Relaxed point defects in BaGeTeO6 (P312)

Each is one defect in a periodic cell, named by the atoms that it adds and removes. Nearby atoms may have rearranged, and its site needn't be the most stable one. Unless it was free, the lattice is the bulk crystal's, which may come from another functional.

Te in place of one O atom (Ba8Ge8O47Te9, charge -2), loosely relaxed in r2SCAN:
72
Lattice="-5.1098 -8.8503 0 -10.2195 0 0 0 0 -11.6956" pbc="T T T"
Ba -10.116 -8.657 -11.631
Ba -5.211 -8.72 -11.618
Ba -7.545 -4.635 -11.575
Ba -2.661 -4.541 -11.635
O -14.156 -6.911 -10.154
O -11.409 -6.197 -10.078
O -4.825 -4.293 -10.148
O -6.934 -2.478 -10.065
O -12.252 -8.761 -10.018
O -6.439 -6.412 -10.013
O -4.252 -1.731 -10.038
O -2.103 -0.252 -9.937
O -9.01 -7.072 -9.798
O -9.476 -4.359 -9.76
O -11.88 -2.899 -9.848
O -9.446 -1.588 -9.844
Te -12.663 -7.185 -8.987
Ge -5.043 -5.761 -8.994
Te -5.385 -2.833 -8.978
Ge -2.742 -1.616 -8.858
Ge -7.829 -1.271 -8.89
Te -10.298 -2.943 -8.767
Ge -10.041 -5.904 -8.731
Te -7.539 -7.564 -8.619
O -13.331 -5.552 -8.305
O -6.193 -4.238 -8.093
O -13.482 -8.596 -7.885
O -3.805 -2.855 -7.866
O -6.254 -1.509 -7.855
O -11.183 -7.123 -7.776
O -3.426 -0.269 -7.773
O -8.776 -2.452 -7.651
O -1.226 -1.837 -7.674
O -10.711 -4.437 -7.642
O -8.727 -6.216 -7.491
Te -5.284 -6.382 -6.497
Ba -10.264 -8.799 -5.903
Ba -2.572 -4.372 -5.937
Ba -7.793 -4.349 -5.899
Ba -10.087 -0.582 -5.823
O -7.019 -8.836 -3.978
O -9.274 -7.202 -3.971
O -11.864 -6.223 -3.998
O -11.682 -2.693 -4.003
O -4.035 -1.745 -4.005
O -7.121 -0.112 -3.973
O -4.273 -7.321 -3.851
O -9.673 -4.54 -3.938
O -4.415 -4.501 -3.886
O -6.598 -2.789 -3.924
O -9.092 -1.899 -3.911
O -6.756 -6.001 -3.835
Te -12.849 -7.49 -2.891
Te -7.688 -7.377 -2.888
Ge -10.301 -5.989 -2.897
Te -5.004 -2.98 -2.864
Ge -2.468 -1.481 -2.918
Ge -5.126 -5.924 -2.835
Te -10.175 -3.049 -2.816
Ge -7.586 -1.588 -2.803
O -11.261 -7.22 -1.834
O -13.794 -6.241 -1.767
O -8.774 -6.234 -1.759
O -10.88 -4.509 -1.796
O -3.406 -2.734 -1.827
O -11.127 -1.718 -1.811
O -5.994 -1.709 -1.786
O -8.24 -0.137 -1.77
O -3.092 -0.054 -1.823
O -6.165 -7.093 -1.737
O -5.586 -4.43 -1.728
O -8.58 -2.869 -1.74

Te in place of one O atom (Ba8Ge8O47Te9, charge +3, atomic moments summing to 0.8 μB), loosely relaxed in r2SCAN:
72
Lattice="-5.1098 -8.8503 0 -10.2195 0 0 0 0 -11.6956" pbc="T T T"
Ba -7.692 -4.519 -11.686
O -14.212 -7.032 -10.04
O -4.618 -4.286 -10.043
O -6.54 -6.351 -9.883
O -9.673 -4.48 -9.882
O -1.742 -2.81 -9.923
O -6.871 -2.743 -9.862
O -9.387 -1.707 -9.923
O -7.114 -0.065 -9.867
O -2.092 -0.13 -9.859
O -9.196 -7.147 -9.793
O -11.73 -6.168 -9.841
O -4.321 -1.651 -9.805
Ge -5.001 -5.777 -9.119
Te -10.363 -3.007 -8.887
Te -12.757 -7.415 -8.812
Te -5.301 -2.935 -8.791
Ge -2.721 -1.577 -8.82
Ge -7.841 -1.479 -8.829
Te -7.694 -7.491 -8.679
Ge -10.207 -5.937 -8.724
O -5.859 -4.604 -7.884
O -13.54 -8.828 -7.779
O -3.727 -6.166 -7.756
O -10.822 -4.479 -7.717
O -3.724 -2.824 -7.722
O -8.87 -2.619 -7.719
O -1.214 -1.891 -7.733
O -11.268 -7.166 -7.648
O -8.696 -6.161 -7.587
O -6.337 -1.809 -7.637
O -3.215 -0.157 -7.636
Ba -7.891 -4.117 -5.898
Ba -10.254 -0.663 -5.874
Ba -5.14 -0.068 -5.862
Te -5.191 -6.252 -5.78
Ba -12.632 -4.231 -5.845
O -4.216 -7.097 -4.182
O -6.522 -5.966 -4.169
O -9.188 -7.122 -4.126
O -11.803 -6.184 -4.098
O -9.723 -4.456 -4.077
O -7.116 -0.082 -4.096
O -6.964 -8.796 -4.046
O -6.551 -2.743 -3.968
O -11.694 -2.606 -4.021
O -9.085 -1.883 -4.031
O -4.01 -1.645 -3.967
O -4.294 -4.372 -3.803
Te -12.71 -7.46 -3.003
Te -7.647 -7.347 -3.019
Ge -10.218 -5.926 -3.019
Te -10.169 -2.995 -2.881
Ge -7.607 -1.545 -2.91
Ge -2.456 -1.418 -2.894
Ge -5.042 -5.748 -2.783
Te -4.997 -2.852 -2.839
O -8.62 -6.069 -1.982
O -8.127 -8.78 -1.857
O -11.145 -7.197 -1.943
O -6.088 -7.007 -1.94
O -13.73 -6.263 -1.905
O -10.793 -4.492 -1.868
O -8.294 -0.044 -1.943
O -8.582 -2.777 -1.819
O -11.12 -1.701 -1.831
O -6.067 -1.624 -1.82
O -5.591 -4.34 -1.715
O -3.446 -2.581 -1.745
Ba -12.743 -4.523 -0.066
Ba -10.146 -8.804 0.001
Ba -5.207 -8.796 -0.024

Te in place of one O atom (Ba8Ge8O47Te9, charge +1, atomic moments summing to 0.7 μB), loosely relaxed in r2SCAN:
72
Lattice="-5.1098 -8.8503 0 -10.2195 0 0 0 0 -11.6956" pbc="T T T"
Ba -5.278 -8.777 -11.69
Ba -10.107 -8.728 -11.669
Ba -7.69 -4.529 -11.682
O -14.13 -6.939 -10.215
O -4.62 -4.188 -10.203
O -6.501 -6.385 -10.145
O -6.881 -2.626 -9.96
O -12.212 -8.848 -9.88
O -1.743 -2.786 -9.893
O -9.411 -1.673 -9.916
O -11.682 -6.124 -9.828
O -9.642 -4.438 -9.815
O -4.305 -1.591 -9.841
O -2.095 -0.114 -9.824
O -9.168 -7.104 -9.697
Ge -5.056 -5.721 -9.36
Te -12.8 -7.344 -8.864
Te -5.314 -2.882 -8.891
Ge -7.848 -1.422 -8.862
Te -10.373 -2.967 -8.844
Ge -2.73 -1.521 -8.789
Te -7.623 -7.448 -8.58
Ge -10.199 -5.912 -8.644
O -5.972 -4.54 -8.134
O -3.873 -6.092 -7.92
O -13.606 -8.766 -7.85
O -3.758 -2.838 -7.773
O -10.862 -4.423 -7.681
O -8.851 -2.565 -7.709
O -6.331 -1.754 -7.7
O -1.217 -1.842 -7.696
O -11.407 -7.085 -7.589
O -3.259 -0.151 -7.613
O -8.815 -6.169 -7.446
Te -5.345 -6.273 -6.007
Ba -7.872 -4.118 -5.906
Ba -5.162 -0.023 -5.862
Ba -12.71 -4.319 -5.842
Ba -10.181 -0.627 -5.832
O -9.196 -7.181 -4.078
O -6.543 -6.074 -4.116
O -11.793 -6.203 -4.03
O -9.654 -4.499 -4.037
O -11.657 -2.67 -4.039
O -9.042 -1.886 -3.995
O -4.003 -1.723 -3.994
O -7.061 -0.092 -3.99
O -1.868 -0.004 -4.045
O -14.382 -7.221 -3.926
O -6.548 -2.766 -3.942
O -4.31 -4.452 -3.84
Te -7.622 -7.382 -3.003
Ge -10.212 -5.965 -2.986
Te -12.747 -7.468 -2.909
Te -10.129 -3.019 -2.885
Ge -2.447 -1.473 -2.925
Ge -5.004 -5.869 -2.809
Te -4.982 -2.941 -2.848
Ge -7.556 -1.55 -2.844
O -8.126 -8.847 -1.864
O -11.147 -7.188 -1.872
O -6.098 -7.059 -1.881
O -8.625 -6.14 -1.935
O -11.102 -1.723 -1.853
O -13.712 -6.236 -1.773
O -10.751 -4.5 -1.848
O -5.598 -4.422 -1.757
O -8.556 -2.801 -1.799
O -3.397 -2.679 -1.793
O -5.992 -1.689 -1.786
O -8.218 -0.092 -1.812
Ba -12.67 -4.518 -0.055

Te in place of one O atom (Ba8Ge8O47Te9, charge +5, atomic moments summing to 0.7 μB), loosely relaxed in r2SCAN:
72
Lattice="-5.1098 -8.8503 0 -10.2195 0 0 0 0 -11.6956" pbc="T T T"
Ba -10.286 -8.839 -11.694
O -9.768 -4.591 -10.053
O -9.243 -1.79 -9.99
O -1.961 -0.272 -9.982
O -6.746 -6.299 -9.928
O -11.985 -6.217 -9.922
O -4.636 -4.488 -9.885
O -11.842 -2.945 -9.877
O -6.715 -2.705 -9.92
O -4.134 -1.785 -9.866
O -7.183 -0.023 -9.866
O -4.277 -7.204 -9.761
O -9.237 -7.177 -9.401
Ge -10.488 -5.938 -8.951
Te -7.508 -7.693 -8.892
Te -10.167 -3.06 -8.943
Ge -5.229 -5.89 -8.843
Te -5.194 -2.984 -8.796
Ge -2.59 -1.745 -8.81
Ge -7.692 -1.511 -8.83
Te -12.913 -7.471 -8.726
O -8.639 -2.776 -7.822
O -11.328 -7.099 -7.699
O -10.409 -4.617 -7.713
O -5.877 -4.483 -7.746
O -3.605 -2.878 -7.694
O -11.244 -1.99 -7.738
O -6.154 -1.728 -7.715
O -3.006 -0.181 -7.694
O -8.361 -0.1 -7.678
O -6.235 -7.107 -7.628
O -3.705 -6.175 -7.603
Ba -12.162 -4.113 -5.925
Ba -0.207 -0.354 -5.878
Ba -5.148 -0.032 -5.895
Ba -7.904 -4.238 -5.793
Te -4.688 -5.678 -5.601
O -4.255 -7.107 -4.369
O -12.256 -8.848 -4.149
O -9.316 -7.01 -4.078
O -11.914 -6.062 -4.103
O -9.835 -4.366 -4.071
O -9.212 -1.777 -4.096
O -4.113 -1.652 -4.054
O -7.124 -8.707 -3.984
O -4.551 -4.492 -3.957
O -6.668 -2.713 -4.026
O -1.569 -2.491 -4.042
O -6.727 -5.951 -3.87
Te -12.797 -7.379 -3.064
Ge -10.337 -5.824 -2.965
Ge -7.722 -1.455 -3.011
Te -7.82 -7.293 -2.905
Te -10.277 -2.88 -2.896
Te -5.124 -2.774 -2.906
Ge -2.571 -1.35 -2.919
Ge -5.333 -5.794 -2.632
O -13.502 -8.819 -2.044
O -3.69 -6.219 -1.99
O -8.371 -8.795 -1.858
O -11.309 -7.096 -1.923
O -10.916 -4.37 -1.877
O -8.677 -2.655 -1.863
O -3.547 -2.615 -1.863
O -6.173 -1.555 -1.898
O -8.82 -6.056 -1.846
O -1.034 -1.617 -1.832
O -6.29 -7.034 -1.698
O -5.642 -4.244 -1.741
Ba -15.245 -8.847 -0.088
Ba -2.684 -4.439 -0.105
Ba -7.725 -4.374 -0.047

Te in place of one O atom (Ba8Ge8O47Te9, charge -1, atomic moments summing to 0.7 μB), loosely relaxed in r2SCAN:
72
Lattice="-5.1098 -8.8503 0 -10.2195 0 0 0 0 -11.6956" pbc="T T T"
Ba -5.156 -8.768 -11.662
Ba -10.155 -8.696 -11.676
Ba -2.674 -4.493 -11.681
Ba -7.566 -4.59 -11.633
O -12.266 -8.775 -9.977
O -4.053 -6.967 -10.014
O -11.605 -6.133 -10.016
O -4.736 -4.304 -10.045
O -6.856 -2.568 -9.963
O -4.205 -1.693 -10.021
O -9.142 -7.032 -9.876
O -6.562 -6.222 -9.886
O -1.644 -2.765 -9.918
O -9.36 -1.595 -9.866
O -2.062 -0.093 -9.931
O -9.573 -4.351 -9.848
Te -12.733 -7.24 -8.906
Ge -5.067 -5.745 -8.889
Te -5.264 -2.82 -8.907
Ge -2.673 -1.503 -8.877
Ge -7.774 -1.327 -8.858
Ge -10.166 -5.85 -8.793
Te -10.296 -2.909 -8.825
Te -7.67 -7.432 -8.686
O -13.511 -5.728 -8.039
O -13.447 -8.677 -7.805
O -11.205 -7.107 -7.768
O -5.879 -4.242 -7.85
O -3.656 -2.751 -7.841
O -6.202 -1.526 -7.807
O -3.41 -0.153 -7.806
O -10.824 -4.381 -7.717
O -8.751 -2.532 -7.685
O -1.143 -1.72 -7.739
O -8.777 -6.093 -7.61
Te -5.754 -6.753 -6.595
Ba -10.249 -8.798 -5.886
Ba -2.603 -4.364 -5.894
Ba -7.804 -4.305 -5.855
Ba -9.952 -0.725 -5.807
O -4.222 -7.288 -3.95
O -9.248 -7.21 -3.991
O -11.825 -6.221 -4.029
O -4.462 -4.516 -3.97
O -11.648 -2.716 -4.007
O -4.023 -1.771 -4.046
O -7.113 -0.131 -3.994
O -1.879 -0.01 -3.994
O -6.751 -6.018 -3.855
O -9.638 -4.541 -3.915
O -6.608 -2.789 -3.929
O -9.072 -1.926 -3.863
Te -12.825 -7.486 -2.937
Te -7.669 -7.405 -2.902
Ge -10.268 -6.006 -2.907
Ge -5.115 -5.945 -2.885
Te -5.003 -2.997 -2.903
Ge -2.457 -1.498 -2.947
Te -10.165 -3.066 -2.782
Ge -7.573 -1.586 -2.785
O -11.246 -7.23 -1.865
O -3.401 -2.759 -1.876
O -6.125 -7.131 -1.777
O -8.746 -6.262 -1.768
O -13.781 -6.241 -1.819
O -10.851 -4.54 -1.78
O -5.561 -4.451 -1.765
O -11.143 -1.745 -1.8
O -5.978 -1.736 -1.792
O -8.218 -0.117 -1.786
O -3.092 -0.081 -1.848
O -8.582 -2.841 -1.692

Te in place of one Ba atom (Ba7Ge8O48Te9, charge +2), loosely relaxed in r2SCAN:
72
Lattice="-5.1098 -8.8503 0 -10.2195 0 0 0 0 -11.6956" pbc="T T T"
Ba -7.693 -4.35 -11.662
Ba -2.548 -4.288 -11.634
O -14.316 -7.317 -10.617
O -11.791 -6.199 -10.037
O -7.044 -0.12 -9.988
O -7.05 -8.839 -9.851
O -9.276 -7.161 -9.882
O -6.736 -6.107 -9.855
O -9.697 -4.467 -9.902
O -9.227 -1.759 -9.946
O -4.627 -4.409 -9.85
O -6.67 -2.733 -9.844
O -1.606 -2.715 -9.828
O -4.086 -1.693 -9.849
Te -12.778 -7.47 -9.033
Te -7.722 -7.408 -8.78
Ge -10.271 -5.919 -8.829
Te -10.228 -2.958 -8.81
Ge -7.703 -1.528 -8.84
Ge -2.522 -1.464 -8.761
Ge -5.327 -5.748 -8.738
Te -5.103 -2.874 -8.744
O -3.679 -6.236 -8.123
O -8.379 -0.001 -7.913
O -11.333 -7.15 -7.808
O -6.166 -7.057 -7.661
O -8.752 -6.181 -7.695
O -10.835 -4.462 -7.736
O -8.646 -2.742 -7.72
O -3.532 -2.692 -7.663
O -11.194 -1.717 -7.682
O -6.144 -1.629 -7.706
O -3.145 -0.029 -7.666
O -5.693 -4.348 -7.602
Ba -10.259 -8.794 -5.855
Ba -12.775 -4.49 -5.921
Ba -7.734 -4.511 -5.858
Ba -10.219 -0.026 -5.888
O -6.606 -2.746 -4.09
O -11.733 -6.204 -3.969
O -9.615 -4.49 -3.96
O -4.475 -4.425 -3.997
O -11.8 -2.762 -4
O -9.209 -1.78 -4.042
O -4.072 -1.65 -3.996
O -6.982 -8.845 -3.92
O -9.177 -7.168 -3.921
O -4.131 -7.152 -3.854
O -6.605 -6.149 -3.736
O -7.195 -0.044 -3.734
Ge -7.641 -1.672 -3.013
Ge -10.176 -5.932 -2.858
Te -10.23 -2.989 -2.909
Te -5.048 -2.922 -2.933
Ge -2.495 -1.497 -2.909
Te -7.642 -7.434 -2.807
Te -12.763 -7.304 -2.791
Ge -5.012 -5.812 -2.836
O -8.618 -2.72 -1.859
O -6.141 -1.726 -1.868
O -11.179 -7.157 -1.752
O -3.453 -5.951 -1.805
O -10.753 -4.469 -1.788
O -5.652 -4.387 -1.811
O -3.511 -2.678 -1.824
O -11.152 -1.7 -1.835
O -3.056 -0.061 -1.765
O -8.615 -6.202 -1.72
O -5.859 -7.198 -1.512
O -13.585 -8.61 -1.433
Te -15.093 -8.459 -0.238
Ba -5.018 -0.061 -0.002

Te in place of one Ba atom (Ba7Ge8O48Te9, charge +1, atomic moments summing to 0.7 μB), loosely relaxed in r2SCAN:
72
Lattice="-5.1098 -8.8503 0 -10.2195 0 0 0 0 -11.6956" pbc="T T T"
Te -14.923 -8.587 -11.69
Ba -2.524 -4.325 -11.667
O -14.237 -7.4 -10.27
O -11.745 -6.213 -9.956
O -9.216 -7.166 -9.894
O -6.655 -6.146 -9.868
O -9.643 -4.472 -9.872
O -9.182 -1.761 -9.867
O -4.067 -1.749 -9.862
O -6.953 -0.148 -9.887
O -1.895 -0.041 -9.865
O -4.542 -4.479 -9.849
O -11.781 -2.753 -9.82
O -6.652 -2.796 -9.822
Te -12.704 -7.498 -8.918
Te -7.656 -7.435 -8.804
Ge -10.203 -5.933 -8.806
Te -10.195 -2.979 -8.772
Te -5.067 -2.954 -8.751
Ge -7.64 -1.559 -8.779
Ge -2.505 -1.5 -8.771
Ge -5.212 -5.844 -8.748
O -13.803 -6.244 -7.982
O -8.256 -0.045 -7.783
O -11.218 -7.167 -7.746
O -6.079 -7.153 -7.708
O -8.655 -6.189 -7.713
O -10.778 -4.484 -7.696
O -8.619 -2.757 -7.677
O -3.495 -2.736 -7.676
O -11.182 -1.74 -7.666
O -6.084 -1.723 -7.673
O -3.129 -0.051 -7.698
O -5.646 -4.434 -7.624
Ba -12.765 -4.469 -5.873
Ba -7.735 -4.477 -5.855
Ba -0.017 -0.003 -5.851
Ba -10.246 -8.836 -5.828
O -6.653 -2.684 -4.096
O -7.103 -8.826 -4.038
O -9.279 -7.104 -4.003
O -6.696 -6.104 -4.028
O -9.688 -4.409 -3.996
O -4.531 -4.423 -4.034
O -1.611 -2.694 -4.012
O -9.232 -1.701 -4.011
O -4.117 -1.671 -4.027
O -4.163 -7.142 -3.905
O -11.819 -6.142 -3.944
O -12.312 -8.84 -3.691
Te -5.088 -2.93 -2.955
Ge -7.66 -1.617 -2.976
Te -7.681 -7.353 -2.931
Ge -10.239 -5.874 -2.896
Ge -5.171 -5.848 -2.925
Te -10.269 -2.918 -2.909
Ge -2.553 -1.431 -2.933
Te -12.847 -7.255 -2.761
O -8.279 -8.838 -1.881
O -5.761 -4.376 -1.892
O -6.151 -1.716 -1.861
O -6.115 -7.089 -1.837
O -8.689 -6.12 -1.832
O -3.609 -5.937 -1.812
O -10.805 -4.4 -1.81
O -8.652 -2.689 -1.847
O -3.548 -2.664 -1.842
O -0.986 -1.628 -1.845
O -11.251 -7.059 -1.73
O -13.53 -8.597 -1.379
Ba -7.679 -4.428 -0.006
Ba -5.02 -0.046 -0.035

Te in place of one Ba atom (Ba7Ge8O48Te9, charge +3, atomic moments summing to 0.9 μB), loosely relaxed in r2SCAN:
72
Lattice="-5.1098 -8.8503 0 -10.2195 0 0 0 0 -11.6956" pbc="T T T"
Ba -7.636 -4.417 -11.612
Ba -2.57 -4.423 -11.609
Ba -5.115 -0.027 -11.611
O -9.23 -7.128 -9.886
O -4.128 -7.129 -9.938
O -11.763 -6.145 -9.885
O -6.676 -6.124 -9.866
O -9.649 -4.443 -9.886
O -4.567 -4.434 -9.885
O -6.672 -2.683 -9.878
O -1.582 -2.728 -9.864
O -9.212 -1.716 -9.935
O -4.106 -1.73 -9.872
O -7.067 -0.014 -9.86
O -1.977 -0.025 -9.933
Te -12.782 -7.378 -8.814
Te -7.655 -7.39 -8.813
Ge -10.216 -5.911 -8.784
Ge -5.115 -5.906 -8.814
Te -5.111 -2.956 -8.767
Te -10.215 -2.949 -8.812
Ge -7.659 -1.466 -8.8
Ge -2.552 -1.49 -8.805
O -6.077 -7.156 -7.723
O -11.217 -7.124 -7.703
O -8.66 -6.166 -7.703
O -3.56 -6.131 -7.738
O -5.681 -4.452 -7.693
O -10.764 -4.433 -7.702
O -8.642 -2.697 -7.732
O -3.531 -2.708 -7.692
O -6.12 -1.722 -7.681
O -0.992 -1.708 -7.714
O -8.254 -0.008 -7.715
O -3.122 -0.025 -7.732
Ba -10.234 -8.844 -5.937
Ba -12.752 -4.423 -5.939
Ba -7.665 -4.445 -5.941
Ba -10.219 -0.005 -5.934
O -9.274 -7.151 -3.967
O -4.135 -7.133 -3.975
O -11.773 -6.101 -3.968
O -9.614 -4.464 -3.974
O -4.5 -4.41 -4.026
O -6.66 -2.738 -4.034
O -9.21 -1.715 -3.987
O -4.132 -1.693 -4.017
O -1.968 -0.01 -3.97
O -6.651 -6.161 -3.809
O -1.551 -2.677 -3.816
O -7.125 -0.011 -3.804
Ge -5.044 -5.824 -2.954
Ge -7.626 -1.579 -2.96
Te -7.735 -7.422 -2.892
Te -12.784 -7.291 -2.89
Ge -10.222 -5.904 -2.869
Te -10.139 -2.991 -2.902
Te -5.097 -2.947 -2.915
Ge -2.634 -1.452 -2.938
O -11.254 -7.117 -1.765
O -8.651 -6.182 -1.77
O -3.576 -6.085 -1.814
O -5.673 -4.45 -1.836
O -10.756 -4.398 -1.772
O -8.594 -2.708 -1.817
O -3.515 -2.688 -1.827
O -6.127 -1.711 -1.835
O -3.151 -0.047 -1.804
O -13.673 -8.807 -1.703
O -5.974 -7.418 -1.705
O -11.027 -1.455 -1.726
Te -5.116 -8.847 -0.711

Ge in place of one O atom (Ba8Ge9O47Te8, charge +2), loosely relaxed in r2SCAN:
72
Lattice="-5.1098 -8.8503 0 -10.2195 0 0 0 0 -11.6956" pbc="T T T"
O -14.162 -7.181 -10.079
O -4.494 -4.312 -10.066
O -6.46 -6.286 -9.866
O -11.666 -6.196 -9.907
O -9.671 -4.361 -9.858
O -4.257 -1.66 -9.865
O -6.816 -2.762 -9.84
O -1.694 -2.729 -9.794
O -6.991 -0.111 -9.804
O -9.086 -7.025 -9.695
O -9.473 -1.41 -9.684
O -1.86 -0.108 -9.738
Ge -4.914 -5.804 -9.123
Te -12.676 -7.422 -8.831
Te -10.345 -2.989 -8.75
Te -5.184 -2.978 -8.816
Ge -2.748 -1.478 -8.774
Ge -5.343 -8.842 -8.686
Ge -10.233 -5.856 -8.712
Ge -7.661 -1.516 -8.714
Te -7.696 -7.246 -8.389
O -3.611 -6.197 -7.853
O -5.668 -4.577 -7.858
O -11.23 -7.106 -7.651
O -10.989 -4.405 -7.703
O -3.599 -2.796 -7.736
O -8.743 -2.715 -7.728
O -1.025 -1.599 -7.679
O -3.386 -0.102 -7.708
O -8.187 -0.025 -7.66
O -6.181 -1.865 -7.606
O -8.859 -5.947 -7.475
Ba -2.642 -4.49 -5.804
Ba -7.564 -4.256 -5.797
Ba -5.215 -0.042 -5.781
Ba -10.064 -0.011 -5.566
O -6.694 -6.119 -4.056
O -12.317 -8.805 -4.031
O -9.251 -7.216 -4.004
O -4.127 -6.99 -4.041
O -11.758 -6.116 -4.013
O -9.565 -4.491 -4.015
O -4.599 -4.347 -4.036
O -11.738 -2.743 -4.03
O -6.635 -2.568 -4.005
O -9.169 -1.772 -4.009
O -4.055 -1.661 -3.993
O -1.906 -0.022 -4.003
Te -7.654 -7.385 -2.956
Ge -5.142 -5.797 -2.95
Te -12.802 -7.313 -2.916
Ge -10.199 -5.944 -2.947
Te -10.159 -3.016 -2.933
Te -5.093 -2.861 -2.896
Ge -2.495 -1.506 -2.934
Ge -7.651 -1.43 -2.875
O -6.097 -7.023 -1.869
O -5.721 -4.352 -1.853
O -13.406 -8.812 -1.848
O -11.231 -7.123 -1.834
O -8.68 -6.207 -1.83
O -3.583 -6.064 -1.849
O -10.722 -4.483 -1.842
O -8.598 -2.709 -1.819
O -3.502 -2.705 -1.834
O -11.18 -1.797 -1.842
O -6.07 -1.589 -1.819
O -2.991 -0.027 -1.806
Ba -5.246 -8.795 -0.255
Ba -12.648 -4.424 -0.085
Ba -10.129 -8.696 -0.012
Ba -7.633 -4.572 -0.013

Ge in place of one O atom (Ba8Ge9O47Te8, charge +4), loosely relaxed in r2SCAN:
72
Lattice="-5.1098 -8.8503 0 -10.2195 0 0 0 0 -11.6956" pbc="T T T"
O -9.339 -7.129 -9.992
O -4.57 -4.273 -9.958
O -9.246 -1.728 -9.955
O -12.261 -8.815 -9.923
O -4.128 -7.012 -9.916
O -9.636 -4.475 -9.907
O -1.605 -2.752 -9.917
O -6.716 -2.643 -9.897
O -2.021 -0.044 -9.922
O -11.841 -6.052 -9.838
O -4.154 -1.577 -9.804
O -6.583 -6.276 -9.469
Te -7.884 -7.494 -8.899
Ge -4.932 -5.681 -8.887
Te -10.216 -2.967 -8.878
Te -12.8 -7.361 -8.804
Ge -10.289 -5.884 -8.807
Te -5.176 -2.834 -8.769
Ge -2.552 -1.553 -8.814
Ge -7.72 -1.422 -8.842
O -13.467 -8.822 -7.769
O -11.226 -7.141 -7.723
O -8.7 -6.248 -7.727
O -3.62 -6.124 -7.669
O -10.692 -4.433 -7.695
O -5.699 -4.402 -7.728
O -3.579 -2.686 -7.697
O -8.695 -2.626 -7.749
O -11.247 -1.792 -7.748
O -6.191 -1.632 -7.697
O -2.931 -0.005 -7.616
Ba -10.211 -8.849 -5.88
Ba -12.561 -4.273 -5.908
Ba -7.975 -4.294 -5.95
Ba -10.181 -0.408 -5.864
Ge -5.223 -6.008 -5.239
O -4.043 -1.798 -4.151
O -9.25 -7.111 -4.074
O -11.902 -6.18 -4.061
O -4.491 -4.657 -4.05
O -9.787 -4.494 -4.084
O -6.618 -2.843 -4.1
O -11.698 -2.595 -4.114
O -9.127 -1.899 -4.103
O -7.165 -0.081 -4.141
O -7.05 -8.783 -4.03
O -4.33 -7.2 -3.969
O -6.636 -6.026 -3.897
Te -12.776 -7.487 -2.982
Ge -10.295 -5.933 -2.976
Te -5.051 -2.97 -3.021
Ge -7.63 -1.586 -3.014
Ge -2.51 -1.473 -3
Te -7.76 -7.403 -2.91
Te -10.213 -2.999 -2.931
Ge -5.138 -5.968 -2.584
O -3.459 -2.78 -1.986
O -6.061 -1.732 -1.977
O -11.206 -7.223 -1.934
O -8.733 -6.134 -1.873
O -10.851 -4.472 -1.884
O -8.606 -2.805 -1.893
O -11.186 -1.711 -1.887
O -8.251 -0.129 -1.943
O -3.208 -0.078 -1.914
O -13.771 -6.324 -1.77
O -5.573 -4.392 -1.789
O -6.241 -7.128 -1.706
Ba -12.765 -4.43 -0.066
Ba -5.211 -0.098 -0.083
Ba -7.663 -4.447 -0.008
Ba -10.146 -0.041 -0.035

Ge in place of one O atom (Ba8Ge9O47Te8, charge +6), loosely relaxed in r2SCAN:
72
Lattice="-5.1098 -8.8503 0 -10.2195 0 0 0 0 -11.6956" pbc="T T T"
O -9.787 -4.502 -10.107
O -1.602 -2.574 -10.061
O -9.109 -1.833 -10.114
O -9.372 -7.113 -9.998
O -11.885 -6.302 -10.033
O -7.016 -0.226 -10.023
O -7.18 -8.738 -9.92
O -6.531 -2.935 -9.775
O -4.098 -1.639 -9.787
O -4.177 -7.091 -9.386
O -4.366 -4.503 -9.243
O -6.609 -6.15 -9.101
Te -10.239 -2.962 -9.053
Te -12.667 -7.658 -8.941
Ge -10.398 -5.848 -8.941
Ge -7.655 -1.685 -8.899
Te -7.965 -7.408 -8.819
Ge -2.463 -1.427 -8.826
Te -4.997 -2.815 -8.632
Ge -5.036 -5.872 -8.26
O -10.936 -4.384 -7.949
O -8.702 -2.846 -7.909
O -11.11 -1.685 -7.893
O -8.192 -0.195 -7.827
O -11.399 -7.031 -7.717
O -8.924 -6.195 -7.727
O -8.036 -8.803 -7.582
O -3.451 -2.543 -7.571
O -6.177 -1.783 -7.614
O -5.584 -4.645 -6.891
O -4.418 -6.742 -6.757
Ba -10.261 -8.799 -5.868
Ba -12.39 -4.261 -5.851
Ba -8.087 -4.238 -5.874
Ba -10.142 -0.368 -5.867
Ge -5.109 -5.732 -5.418
O -6.556 -5.994 -4.336
O -7.051 -8.777 -4.157
O -9.225 -7.025 -4.208
O -4.409 -4.542 -4.196
O -4.078 -1.685 -4.157
O -7.194 -0.081 -4.167
O -4.262 -7.042 -4.113
O -11.848 -6.188 -4.111
O -9.889 -4.435 -4.097
O -6.649 -2.786 -4.122
O -1.524 -2.569 -4.082
O -9.172 -1.893 -4.084
Te -7.706 -7.341 -3.11
Te -5.083 -2.871 -3.061
Te -12.744 -7.462 -3.029
Ge -10.277 -5.905 -3.009
Ge -7.683 -1.549 -3.01
Ge -2.531 -1.408 -3.029
Te -10.262 -2.968 -2.893
Ge -5.018 -5.906 -2.764
O -8.629 -6.043 -2.051
O -8.254 -8.799 -2.009
O -11.148 -7.238 -1.995
O -6.167 -7.061 -1.978
O -5.579 -4.386 -1.952
O -3.518 -2.682 -1.983
O -6.119 -1.705 -1.965
O -8.305 -0.058 -1.981
O -10.846 -4.474 -1.854
O -8.653 -2.745 -1.867
O -1.019 -1.676 -1.867
O -13.711 -6.247 -1.846
Ba -5.032 -0.083 -0.19
Ba -7.695 -4.42 -0.112
Ba -2.586 -4.378 -0.078
Ba -10.225 -0.019 -0.097
